Relaxed structures from a DFT study of interstitial Ti inside the layer in free-standing monolayer InSe

They can include metastable forms and reference structures, such as a clean host or a free molecule. Learned potentials proposed many of the starting structures, and made any amorphous part.

A slab (In72Se72Ti, net moment 2 μB), relaxed in HSE06:
145
Lattice="24.2335 0 0 -12.1167 20.9868 0 0 0 21" pbc="T T F"
Se 7.8 16.05 7.454
Se 12.11 2.328 7.844
Se 16.149 2.339 7.809
Se 20.178 2.399 7.841
Se 0.07 2.482 7.848
Se 14.135 5.831 7.847
Se 18.164 5.873 7.825
Se 6 12.734 7.827
Se 1.978 12.812 7.832
Se -0.047 16.322 7.843
Se 3.963 16.301 7.803
Se 2 19.816 7.811
Se 6.061 19.808 7.799
Se 10.214 20.058 7.783
Se 4.054 2.332 7.899
Se 8.079 2.324 7.877
Se 6.06 5.823 7.882
Se 10.099 5.818 7.863
Se -2.023 5.872 7.853
Se 2.04 5.88 7.859
Se -0.016 9.343 7.861
Se 4.023 9.314 7.852
Se 8.076 9.303 7.86
Se 12.118 9.314 7.86
Se -4.059 9.358 7.862
Se 16.144 9.35 7.858
Se -2.054 12.84 7.863
Se 10.114 12.797 7.902
Se 14.106 12.84 7.926
Se -6.097 12.855 7.89
Se -4.091 16.333 7.885
Se 12.035 16.296 7.883
Se -6.061 19.823 7.894
Se -2.034 19.818 7.864
Se -8.18 16.361 7.983
Se -10.07 19.811 7.965
In 9.66 17.277 8.835
In 20.189 0.031 8.992
In 8.009 13.931 9.04
In 6.076 17.404 8.968
In 4.028 20.981 9.045
In 0.104 0.188 9.071
In -2.018 3.543 9.097
In 6.077 3.498 9.143
In 10.103 3.491 9.119
In 14.135 3.493 9.087
In 18.138 3.545 9.072
In 2.086 3.585 9.147
In -4.055 7.024 9.103
In 0.004 7.019 9.117
In 4.054 7.013 9.136
In 8.087 6.983 9.126
In 12.118 6.987 9.114
In 16.145 7.016 9.098
In 6.044 10.443 9.12
In -2.034 10.512 9.117
In 2.013 10.496 9.109
In 10.095 10.456 9.125
In 14.121 10.489 9.13
In 18.154 10.516 9.126
In -4.065 14.002 9.136
In -0.022 13.994 9.102
In 4.008 13.971 9.067
In -2.05 17.486 9.119
In 1.983 17.486 9.079
In -4.036 20.984 9.139
In 0 20.982 9.095
In 4.075 0.011 9.179
In 12.089 14.014 9.192
In 16.124 14.003 9.177
In -6.101 17.497 9.161
In 13.971 17.473 9.245
Ti 10.218 19.419 10.43
In 6.209 17.447 11.78
In 4.028 20.982 11.842
In 20.153 0.074 11.877
In -2.008 3.529 11.891
In 6.077 3.5 11.943
In 10.108 3.49 11.917
In 14.139 3.487 11.887
In 18.137 3.546 11.866
In 2.072 3.56 11.941
In -4.043 7.011 11.903
In 0.012 7.018 11.917
In 4.057 7.02 11.935
In 8.088 6.987 11.926
In 12.121 6.981 11.913
In 16.155 6.999 11.898
In -6.058 10.498 11.927
In -2.016 10.508 11.915
In 2.032 10.509 11.91
In 6.069 10.479 11.914
In 10.102 10.456 11.919
In 14.148 10.452 11.925
In -4.033 13.995 11.935
In 0.011 13.998 11.902
In 4.053 13.995 11.864
In 8.088 14 11.858
In -2.001 17.485 11.918
In 2.052 17.488 11.874
In -4.025 20.984 11.939
In 0.011 20.979 11.895
In 4.072 0.005 11.975
In 0.072 0.083 11.984
In -8.066 13.98 11.974
In 12.169 13.954 12.008
In -6.041 17.492 11.956
In 10.395 17.266 12.129
In 14.076 17.427 12.059
Se 6.065 19.79 13.041
Se 16.164 2.314 13.124
Se 20.164 2.39 13.104
Se 2.04 12.845 13.148
Se 6.07 12.829 13.116
Se 10.072 12.796 13.142
Se 4.122 16.349 13.057
Se 2.041 19.818 13.133
Se 10.071 19.997 13.143
Se 8.097 2.331 13.189
Se 12.133 2.32 13.155
Se 0.031 2.418 13.174
Se 4.054 2.35 13.209
Se -2.018 5.85 13.155
Se 6.066 5.835 13.188
Se 10.107 5.816 13.176
Se 14.148 5.812 13.151
Se 18.172 5.845 13.159
Se 2.032 5.879 13.198
Se -4.031 9.332 13.167
Se 0.008 9.348 13.166
Se 4.043 9.348 13.183
Se 8.078 9.312 13.183
Se 12.122 9.3 13.182
Se 16.171 9.305 13.181
Se 14.178 12.748 13.219
Se -6.035 12.815 13.204
Se -2.001 12.835 13.172
Se -8.039 16.319 13.221
Se -4.011 16.325 13.192
Se 0.038 16.329 13.151
Se 8.111 16.27 13.189
Se -10.084 19.834 13.22
Se -6.031 19.823 13.222
Se -1.995 19.818 13.171
Se 12.32 16.107 13.546

A slab (In72Se72Ti, net moment 2 μB), relaxed in HSE06:
145
Lattice="24.2335 0 0 -12.1167 20.9868 0 0 0 21" pbc="T T F"
Se 0.086 2.62 7.5
Se -10.012 19.849 7.745
Se 8.091 2.339 7.838
Se 12.113 2.333 7.836
Se 16.141 2.334 7.815
Se 20.192 2.331 7.827
Se 6.076 5.843 7.839
Se 10.104 5.837 7.843
Se 14.132 5.838 7.833
Se 18.165 5.841 7.811
Se -2.032 5.852 7.833
Se 2.058 5.895 7.826
Se -4.054 9.343 7.832
Se -0.008 9.347 7.824
Se 4.041 9.342 7.836
Se 16.149 9.337 7.847
Se -2.041 12.831 7.845
Se 2.002 12.823 7.847
Se 6.032 12.797 7.842
Se -0.026 16.318 7.847
Se 4.009 16.306 7.846
Se 9.924 19.673 7.771
Se -2.033 19.815 7.836
Se 1.975 19.808 7.819
Se 5.972 19.803 7.84
Se 4.068 2.335 7.884
Se 8.082 9.334 7.859
Se 12.119 9.333 7.853
Se -6.081 12.845 7.856
Se 10.101 12.823 7.868
Se 14.13 12.829 7.86
Se 8.016 16.237 7.865
Se -4.065 16.327 7.856
Se 12.128 16.324 7.93
Se -8.136 16.367 7.936
Se -6.055 19.831 7.885
In 0.082 0.309 8.782
In -1.934 3.468 9.003
In 2.024 3.557 9.045
In 8.005 20.972 9.018
In 8.089 0.014 9.105
In 12.093 -0.001 9.088
In 16.083 0.009 9.079
In 6.09 3.519 9.104
In 10.102 3.505 9.096
In 14.132 3.505 9.082
In 18.162 3.512 9.06
In 0.003 7.013 9.069
In 4.069 7.024 9.101
In 8.089 6.999 9.104
In 12.12 6.999 9.1
In 16.154 6.999 9.086
In 20.18 7.006 9.078
In -6.065 10.506 9.099
In -2.03 10.496 9.09
In 2.012 10.489 9.095
In 6.05 10.481 9.112
In 10.103 10.489 9.116
In 14.136 10.497 9.112
In 8.046 13.917 9.124
In -4.055 13.997 9.109
In -0.019 13.986 9.1
In 4.022 13.975 9.104
In 12.121 13.97 9.14
In 16.137 14.006 9.126
In 10.025 17.396 9.075
In -6.068 17.498 9.134
In -2.041 17.491 9.103
In 1.991 17.486 9.094
In 6.022 17.471 9.101
In -8.083 20.984 9.139
In -10.14 17.625 9.175
Ti 10.471 20.035 10.496
In -1.924 3.394 11.822
In 8.117 0.012 11.899
In 12.102 -0.001 11.887
In 16.075 0.01 11.872
In 2.015 3.495 11.864
In 6.092 3.514 11.898
In 10.106 3.506 11.895
In 14.135 3.505 11.882
In 18.159 3.512 11.856
In 0.003 6.983 11.865
In 4.057 6.998 11.896
In 8.087 6.997 11.904
In 12.121 6.997 11.899
In 16.158 6.994 11.886
In 20.197 6.972 11.872
In -6.051 10.481 11.899
In -2.023 10.478 11.89
In 2.01 10.474 11.896
In 6.046 10.473 11.911
In 10.102 10.487 11.916
In 14.139 10.491 11.912
In 8.05 13.923 11.917
In -4.042 13.981 11.908
In -0.014 13.977 11.898
In 4.022 13.969 11.904
In 12.123 13.972 11.936
In 16.158 13.973 11.92
In -6.042 17.482 11.929
In -2.027 17.485 11.904
In 1.998 17.483 11.894
In 6.025 17.468 11.894
In 7.966 20.971 11.921
In 10.047 17.436 11.978
In -10.08 17.58 11.994
In -8.025 20.962 11.957
In -11.81 20.906 12.216
Se 12.125 2.332 13.14
Se 16.155 2.336 13.129
Se 20.201 2.341 13.066
Se 4.056 2.356 13.118
Se -2.012 5.759 13.063
Se 2.029 5.828 13.115
Se 14.142 5.829 13.145
Se 18.175 5.821 13.136
Se -4.033 9.298 13.142
Se -0.01 9.304 13.142
Se 5.956 19.813 13.129
Se 8.099 2.34 13.162
Se 6.071 5.838 13.163
Se 10.107 5.832 13.156
Se 4.027 9.319 13.164
Se 8.077 9.325 13.163
Se 12.122 9.321 13.165
Se 16.161 9.317 13.152
Se -6.052 12.805 13.166
Se -2.025 12.804 13.154
Se 2.002 12.807 13.151
Se 6.025 12.794 13.179
Se 10.093 12.814 13.182
Se 14.141 12.811 13.187
Se -8.066 16.3 13.165
Se -4.026 16.306 13.174
Se -0.01 16.31 13.152
Se 4.011 16.307 13.151
Se 8.02 16.258 13.154
Se 12.113 16.323 13.167
Se 9.889 19.747 13.227
Se -5.982 19.821 13.174
Se -2.005 19.815 13.163
Se 1.983 19.812 13.156
Se 0.063 2.393 13.254
Se -9.807 19.75 13.5

A slab (In72Se72Ti, charge -1, net moment 1 μB), relaxed in r2SCAN+rVV10:
145
Lattice="24.0428 0 0 -12.0214 20.8217 0 0 0 21" pbc="T T F"
Se 5.721 19.519 7.325
Se 20.043 2.476 7.458
Se 16.026 2.314 7.641
Se 18.019 5.854 7.623
Se 1.894 19.634 7.606
Se 8.022 2.315 7.707
Se 12.008 2.317 7.652
Se 2.033 5.811 7.7
Se 6.024 5.794 7.727
Se 10.018 5.801 7.692
Se 14.02 5.81 7.651
Se -3.989 9.247 7.692
Se 0.009 9.224 7.726
Se 4.026 9.255 7.736
Se 8.028 9.273 7.721
Se 12.022 9.284 7.703
Se 16.02 9.296 7.681
Se -6.013 12.732 7.716
Se -2.004 12.702 7.707
Se 2.001 12.689 7.708
Se 6.03 12.729 7.725
Se 10.026 12.762 7.743
Se 14.015 12.776 7.726
Se 3.976 16.138 7.688
Se -4.02 16.176 7.723
Se -0.027 16.157 7.679
Se -5.943 19.629 7.677
Se -2.022 19.649 7.678
Se 4.035 2.311 7.783
Se -1.964 5.722 7.754
Se -8.042 16.226 7.8
Se 8.051 16.212 7.795
Se 0.082 2.142 7.921
Se 11.994 16.296 7.89
Se -10.046 19.723 7.908
Se 9.837 19.809 8.051
In 19.512 0.15 8.672
In 3.946 20.763 8.834
In 11.993 0.003 8.938
In 14.024 3.48 8.904
In 18.068 3.51 8.858
In 20.048 6.914 8.947
In 16.026 6.967 8.931
In 1.975 17.345 8.923
In 5.966 17.406 8.889
In 22.051 3.341 8.972
In 2.018 3.526 9.021
In 6.039 3.481 9.011
In 10.03 3.479 8.959
In 0.02 6.91 9.016
In 4.019 6.941 9.014
In 8.027 6.955 8.989
In 12.03 6.956 8.954
In -5.997 10.404 8.966
In -1.995 10.39 8.987
In 2.003 10.388 9.002
In 6.025 10.421 9.005
In 10.028 10.438 8.996
In 14.026 10.448 8.974
In -8.009 13.89 9.016
In -3.999 13.864 8.992
In 0.001 13.858 8.976
In 3.999 13.851 8.988
In 8.012 13.89 9.034
In 12.02 13.921 9.038
In -2.006 17.342 8.968
In -5.998 17.355 9.029
In -7.899 20.78 9.007
In -3.989 20.819 8.983
In -10.005 17.425 9.14
In 9.957 17.436 9.163
In 0.92 0.413 9.902
In 10.275 20.318 10.712
In 19.72 0.133 11.477
In 18.053 3.495 11.646
In 4.001 20.785 11.628
In 12.04 0.004 11.719
In 10.037 3.475 11.743
In 14.024 3.476 11.683
In 12.034 6.944 11.739
In 16.037 6.94 11.714
In 20.044 6.913 11.732
In 2.007 17.355 11.709
In 6.031 17.398 11.688
In 1.997 3.444 11.809
In 22.032 3.367 11.769
In 6.039 3.476 11.79
In 0.026 6.895 11.802
In 4.007 6.929 11.802
In 8.027 6.948 11.773
In -5.985 10.386 11.752
In -1.986 10.386 11.77
In 2.01 10.395 11.787
In 6.027 10.423 11.789
In 10.028 10.423 11.781
In 14.048 10.405 11.757
In 12.063 13.849 11.813
In -7.977 13.855 11.798
In -3.981 13.862 11.775
In 0.017 13.865 11.761
In 4.021 13.87 11.768
In 8.036 13.907 11.816
In -1.977 17.345 11.754
In -5.972 17.366 11.819
In -7.94 20.812 11.797
In -3.961 20.814 11.767
In -9.975 17.354 11.92
In 10.103 17.44 12.036
Ti -11.729 20.746 12.6
Se 16.042 2.293 12.882
Se 8.059 2.314 13.039
Se 12.049 2.317 12.997
Se 19.955 2.296 12.998
Se -2.017 5.738 13.006
Se 10.042 5.786 13.026
Se 14.039 5.773 12.991
Se 18.019 5.78 12.991
Se -3.992 9.221 13.028
Se 12.04 9.248 13.03
Se 16.046 9.235 13.019
Se -1.976 12.702 13.044
Se 2.016 12.718 13.049
Se -3.955 16.173 13.049
Se 0.031 16.186 13.018
Se 4.027 16.216 12.969
Se -1.948 19.66 13.025
Se 2.012 19.665 12.981
Se 5.975 19.682 12.992
Se 4.047 2.317 13.063
Se 2.031 5.792 13.11
Se 6.037 5.794 13.063
Se 0.008 9.233 13.055
Se 4.026 9.259 13.058
Se 8.031 9.257 13.057
Se -5.969 12.682 13.052
Se 6.02 12.734 13.069
Se 10.031 12.72 13.082
Se 14.069 12.682 13.076
Se -7.928 16.137 13.102
Se 7.97 16.231 13.067
Se -5.891 19.664 13.102
Se 0.005 2.386 13.193
Se 12.095 16.096 13.154
Se -9.657 19.556 13.351
Se 10.57 19.469 13.675

A slab (In72Se72Ti, charge -1, net moment 3 μB), relaxed in r2SCAN+rVV10:
145
Lattice="24.0428 0 0 -12.0214 20.8217 0 0 0 21" pbc="T T F"
Se 7.801 15.989 7.424
Se 10.085 19.76 7.619
Se 3.929 16.171 7.727
Se 5.96 19.657 7.676
Se 12.006 2.313 7.81
Se 16.018 2.33 7.774
Se 0.046 2.38 7.833
Se 20.019 2.361 7.77
Se -2.006 5.778 7.848
Se 10.015 5.776 7.835
Se 14.019 5.792 7.812
Se 18.022 5.815 7.806
Se -0.016 9.246 7.834
Se 3.994 9.227 7.823
Se 8.016 9.234 7.826
Se 12.024 9.25 7.831
Se -4.023 9.269 7.839
Se 16.017 9.281 7.834
Se 5.969 12.647 7.773
Se -2.039 12.728 7.835
Se 1.966 12.7 7.791
Se -0.053 16.189 7.806
Se -2.034 19.66 7.833
Se 1.963 19.66 7.763
Se 4.008 2.293 7.903
Se 8.004 2.302 7.858
Se 2.014 5.79 7.854
Se 6.007 5.768 7.858
Se 10.053 12.709 7.864
Se -6.053 12.753 7.877
Se 13.988 12.761 7.92
Se -4.072 16.202 7.87
Se 11.886 16.215 7.921
Se -6.034 19.663 7.897
Se -8.145 16.242 7.985
Se -10.005 19.649 7.959
In 6.039 17.296 8.91
In 8 20.792 8.92
In 3.99 13.874 9.028
In 7.964 13.881 8.993
In 1.982 17.343 9.046
In 9.567 17.294 8.954
In 3.997 20.806 9.005
In -0.005 0.07 9.096
In 22.031 3.436 9.109
In 6.013 3.462 9.149
In 10.017 3.463 9.11
In 14.022 3.468 9.07
In 18.022 3.485 9.058
In -0.004 6.935 9.118
In 4.009 6.941 9.131
In 8.016 6.934 9.116
In 12.021 6.94 9.103
In 20.03 6.945 9.1
In 16.019 6.958 9.088
In -2.013 10.415 9.109
In 1.997 10.405 9.094
In 5.999 10.38 9.096
In 10.014 10.397 9.111
In 14.009 10.422 9.126
In 18.017 10.427 9.123
In -4.031 13.887 9.134
In -0.014 13.878 9.083
In -2.037 17.344 9.109
In -4.016 20.812 9.142
In -0.01 20.814 9.077
In 2.02 3.496 9.161
In 11.982 13.944 9.207
In 15.994 13.91 9.19
In -6.078 17.349 9.174
In -8.016 20.812 9.213
In 13.806 17.367 9.302
Ti 10.024 19.511 10.499
In 6.236 17.366 11.698
In 18.025 3.495 11.842
In 4.049 13.911 11.811
In 8.061 13.943 11.793
In 2.079 17.349 11.827
In 4.015 20.812 11.787
In 20.051 0.075 11.902
In 22.055 3.438 11.894
In 2.023 3.486 11.944
In 6.022 3.468 11.932
In 10.027 3.463 11.894
In 14.03 3.462 11.854
In -3.997 6.936 11.884
In 0.013 6.946 11.902
In 8.022 6.94 11.901
In 12.027 6.934 11.887
In 16.033 6.941 11.872
In 4.023 6.958 11.914
In -5.997 10.405 11.909
In -1.987 10.415 11.893
In 2.026 10.427 11.879
In 6.034 10.422 11.876
In 10.029 10.397 11.891
In 14.044 10.38 11.906
In -3.986 13.879 11.919
In 0.031 13.887 11.867
In -1.963 17.345 11.893
In -3.991 20.814 11.925
In 0.016 20.812 11.861
In -7.99 13.874 11.973
In 12.079 13.882 12.007
In -5.981 17.343 11.955
In 10.476 17.293 12.045
In -7.999 20.806 11.996
In 14.003 17.298 12.089
In -12.005 20.794 12.082
Se 4.146 16.243 13.016
Se 6.008 19.65 13.037
Se 12.04 2.302 13.145
Se 16.036 2.292 13.098
Se 14.035 5.767 13.145
Se 18.028 5.789 13.148
Se 9.991 12.71 13.136
Se 2.054 12.754 13.124
Se 6.054 12.761 13.081
Se 0.072 16.203 13.13
Se 8.158 16.215 13.078
Se 2.034 19.663 13.104
Se 4.026 2.329 13.228
Se 8.038 2.313 13.193
Se 0.025 2.363 13.232
Se 19.999 2.38 13.17
Se -1.994 5.779 13.155
Se 2.02 5.815 13.197
Se 6.023 5.792 13.19
Se 10.028 5.776 13.169
Se -3.985 9.246 13.168
Se 12.027 9.234 13.177
Se 16.049 9.227 13.179
Se 0.024 9.27 13.163
Se 4.026 9.281 13.168
Se 8.019 9.251 13.171
Se 14.074 12.647 13.228
Se -5.966 12.701 13.21
Se -1.961 12.728 13.167
Se -3.947 16.189 13.196
Se -5.965 19.66 13.238
Se -1.966 19.66 13.169
Se -7.93 16.171 13.271
Se -9.963 19.658 13.324
Se 9.953 19.756 13.382
Se 12.243 15.989 13.576

A slab (In72Se72Ti, charge -1, net moment 5 μB), relaxed in r2SCAN+rVV10:
145
Lattice="24.0428 0 0 -12.0214 20.8217 0 0 0 21" pbc="T T F"
Se 10.022 19.665 7.68
Se 4.022 2.322 7.831
Se 8.023 2.316 7.82
Se 12.021 2.316 7.82
Se 16.022 2.321 7.833
Se 0.035 2.367 7.778
Se 20.008 2.368 7.776
Se -1.999 5.765 7.843
Se 2.017 5.8 7.821
Se 6.018 5.789 7.82
Se 10.022 5.786 7.82
Se 14.026 5.789 7.82
Se 18.027 5.801 7.821
Se -4.001 9.254 7.823
Se 0.003 9.255 7.823
Se 4.009 9.257 7.818
Se 8.017 9.251 7.82
Se 12.027 9.251 7.82
Se 16.036 9.257 7.818
Se -6.007 12.728 7.823
Se -1.999 12.726 7.821
Se 2.009 12.728 7.823
Se 6.007 12.71 7.821
Se 10.022 12.712 7.832
Se 14.038 12.71 7.821
Se 7.99 16.142 7.779
Se 12.056 16.141 7.777
Se -8.028 16.206 7.842
Se -4.004 16.196 7.823
Se 0.007 16.196 7.822
Se 4.03 16.207 7.844
Se -9.953 19.667 7.777
Se -5.989 19.667 7.82
Se -1.999 19.664 7.818
Se 1.99 19.667 7.821
Se 5.953 19.667 7.776
In 0.059 0.031 8.996
In 19.982 0.035 8.997
In 10.025 17.288 8.997
In 4.036 0.003 9.099
In 8.028 0.003 9.099
In 12.016 0.003 9.099
In 16.009 0.002 9.1
In 22.043 3.42 9.103
In 2.02 3.493 9.099
In 6.027 3.479 9.099
In 10.022 3.474 9.098
In 14.017 3.479 9.1
In 18.024 3.493 9.1
In -4.001 6.939 9.099
In 0.002 6.939 9.099
In 4.018 6.95 9.099
In 8.02 6.941 9.098
In 12.024 6.941 9.098
In 16.027 6.95 9.1
In -6.005 10.413 9.097
In -1.999 10.413 9.097
In 2.006 10.413 9.097
In 6.011 10.403 9.1
In 10.022 10.398 9.1
In 14.033 10.403 9.1
In -8.012 13.886 9.099
In -4.002 13.883 9.097
In 0.005 13.883 9.097
In 4.014 13.886 9.099
In 8.007 13.86 9.101
In 12.037 13.859 9.1
In -6.01 17.353 9.098
In -1.999 17.352 9.097
In 2.013 17.353 9.099
In 6.061 17.379 9.104
In 13.986 17.377 9.103
Ti 10.018 19.666 10.496
In 4.035 0.003 11.888
In 8.028 0.003 11.884
In 12.016 0.003 11.885
In 16.008 0.002 11.89
In 22.043 3.421 11.889
In 2.02 3.493 11.889
In 6.026 3.479 11.884
In 10.022 3.473 11.884
In 14.017 3.479 11.885
In 18.024 3.493 11.89
In -4.001 6.939 11.885
In 0.002 6.939 11.885
In 4.017 6.95 11.885
In 8.02 6.941 11.885
In 12.024 6.941 11.885
In 16.027 6.95 11.886
In -6.004 10.413 11.885
In -2 10.413 11.884
In 2.005 10.413 11.885
In 6.011 10.403 11.886
In 10.022 10.398 11.885
In 14.033 10.404 11.886
In -8.012 13.886 11.885
In -4.003 13.883 11.883
In 0.004 13.883 11.884
In 4.013 13.885 11.886
In 8.006 13.86 11.89
In 12.036 13.86 11.889
In -6.011 17.353 11.884
In -1.999 17.351 11.884
In 2.011 17.353 11.885
In 6.059 17.378 11.89
In 13.985 17.377 11.888
In 0.057 0.032 11.995
In 19.985 0.033 11.998
In 10.021 17.29 11.997
Se -1.999 5.768 13.143
Se -8.026 16.205 13.142
Se 4.027 16.205 13.143
Se 4.023 2.322 13.154
Se 8.023 2.316 13.163
Se 12.02 2.316 13.164
Se 16.02 2.322 13.155
Se 0.036 2.368 13.213
Se 20.007 2.369 13.216
Se 2.017 5.802 13.165
Se 6.018 5.789 13.163
Se 10.022 5.785 13.162
Se 14.026 5.789 13.164
Se 18.027 5.802 13.165
Se 8.016 9.25 13.164
Se -4.001 9.256 13.16
Se 0.002 9.256 13.16
Se 4.007 9.257 13.165
Se 12.027 9.251 13.164
Se 16.036 9.258 13.166
Se -6.006 12.728 13.159
Se -2 12.726 13.16
Se 2.007 12.727 13.16
Se 6.004 12.709 13.166
Se 10.022 12.71 13.156
Se 14.039 12.71 13.165
Se 7.988 16.14 13.215
Se 12.055 16.141 13.214
Se -4.005 16.195 13.159
Se 0.005 16.195 13.16
Se -9.952 19.667 13.212
Se -5.988 19.666 13.164
Se -2 19.662 13.165
Se 1.988 19.666 13.165
Se 5.951 19.667 13.216
Se 10.022 19.666 13.32

A slab (In72Se72Ti, charge -2, net moment 2 μB), relaxed in r2SCAN+rVV10:
145
Lattice="24.0428 0 0 -12.0214 20.8217 0 0 0 21" pbc="T T F"
Se 10.079 19.625 7.403
Se 0.069 2.588 7.462
Se 7.814 16 7.458
Se 16.015 2.322 7.703
Se 20.034 2.346 7.661
Se 18.018 5.824 7.731
Se -2.025 5.858 7.717
Se 3.933 16.179 7.715
Se 1.963 19.658 7.73
Se 5.986 19.657 7.663
Se 8.007 2.301 7.827
Se 12.006 2.313 7.773
Se 2.044 5.836 7.769
Se 6.023 5.772 7.815
Se 10.022 5.782 7.805
Se 14.018 5.799 7.772
Se -4.044 9.311 7.787
Se -0.012 9.286 7.765
Se 4.011 9.252 7.781
Se 8.031 9.25 7.815
Se 12.029 9.268 7.827
Se 16.008 9.3 7.815
Se 1.971 12.721 7.764
Se 5.987 12.664 7.767
Se -2.053 12.754 7.811
Se -0.066 16.2 7.787
Se -2.053 19.661 7.815
Se 4.024 2.263 7.887
Se 10.071 12.736 7.884
Se -6.082 12.795 7.879
Se 13.982 12.787 7.938
Se -4.102 16.223 7.878
Se -6.087 19.672 7.939
Se 11.894 16.255 8.015
Se -10.134 19.746 8.013
Se -8.216 16.312 8.077
In 8.14 20.754 8.826
In 23.791 0.396 8.949
In -1.96 3.47 8.919
In 6.036 17.316 8.915
In 1.976 3.5 9.018
In 14.037 3.464 9.018
In 18.051 3.471 8.957
In -4.017 6.967 9.022
In -0.006 6.951 9.014
In 16.03 6.958 9.04
In 2.001 10.414 9.047
In 3.997 13.883 9.012
In 7.976 13.892 9.016
In 1.978 17.348 9.022
In 9.549 17.371 8.954
In -0.013 20.812 9.04
In 4.017 20.807 8.957
In 6.009 3.464 9.112
In 10.017 3.463 9.075
In 8.02 6.938 9.086
In 12.028 6.946 9.075
In 4.021 6.956 9.079
In -2.016 10.425 9.057
In 6.005 10.393 9.078
In 10.023 10.417 9.111
In 14.014 10.445 9.126
In -6.034 10.455 9.098
In -4.044 13.904 9.128
In -0.018 13.887 9.057
In -2.052 17.35 9.098
In -4.042 20.816 9.127
In 15.971 13.96 9.214
In -6.106 17.363 9.214
In 11.991 13.974 9.254
In -8.111 20.802 9.254
In 13.722 17.528 9.429
Ti 10.176 19.577 10.451
In -1.904 3.308 11.709
In 18.057 3.465 11.738
In 6.206 17.347 11.705
In 4.023 20.805 11.738
In 1.975 3.406 11.817
In 14.052 3.456 11.801
In -3.966 6.887 11.804
In 0.007 6.905 11.799
In 16.054 6.926 11.822
In -1.981 10.39 11.842
In 2.022 10.402 11.833
In 0.032 13.874 11.842
In 4.043 13.893 11.796
In 8.058 13.941 11.815
In 2.073 17.344 11.804
In 0.027 20.807 11.823
In 8.082 20.784 11.846
In 6.023 3.461 11.892
In 10.033 3.462 11.859
In 4.018 6.93 11.859
In 8.023 6.936 11.871
In 12.037 6.933 11.859
In -5.979 10.382 11.881
In 6.027 10.409 11.858
In 10.033 10.407 11.891
In 14.052 10.388 11.907
In -3.98 13.867 11.913
In -1.96 17.339 11.881
In -3.975 20.811 11.907
In -7.978 13.856 11.994
In 12.082 13.905 12.05
In -5.969 17.333 11.994
In 10.416 17.365 12.084
In 12.208 20.48 12.087
In -8.007 20.757 12.05
In -9.981 17.333 12.209
Se 16.064 2.294 13.034
Se 20.044 2.339 13.007
Se -1.971 5.681 13.017
Se 4.116 16.219 13.014
Se 5.994 19.644 13.002
Se 0.043 2.228 13.104
Se 12.057 2.304 13.098
Se 2.006 5.755 13.078
Se 10.035 5.774 13.136
Se 14.051 5.759 13.099
Se 18.052 5.753 13.068
Se -3.964 9.195 13.111
Se 0.023 9.221 13.095
Se 16.064 9.205 13.148
Se 4.015 9.252 13.128
Se -1.95 12.695 13.136
Se 2.045 12.723 13.095
Se 6.039 12.74 13.077
Se 0.075 16.188 13.111
Se 8.116 16.205 13.1
Se -1.943 19.66 13.148
Se 2.041 19.664 13.07
Se 4.01 2.349 13.159
Se 8.047 2.32 13.164
Se 6.024 5.788 13.152
Se 8.019 9.242 13.151
Se 12.033 9.224 13.163
Se -5.943 12.662 13.207
Se 9.988 12.705 13.16
Se -3.917 16.169 13.207
Se 14.079 12.64 13.256
Se -7.88 16.119 13.334
Se -5.912 19.662 13.255
Se 9.903 19.732 13.456
Se 12.209 16.024 13.595
Se -9.78 19.592 13.597
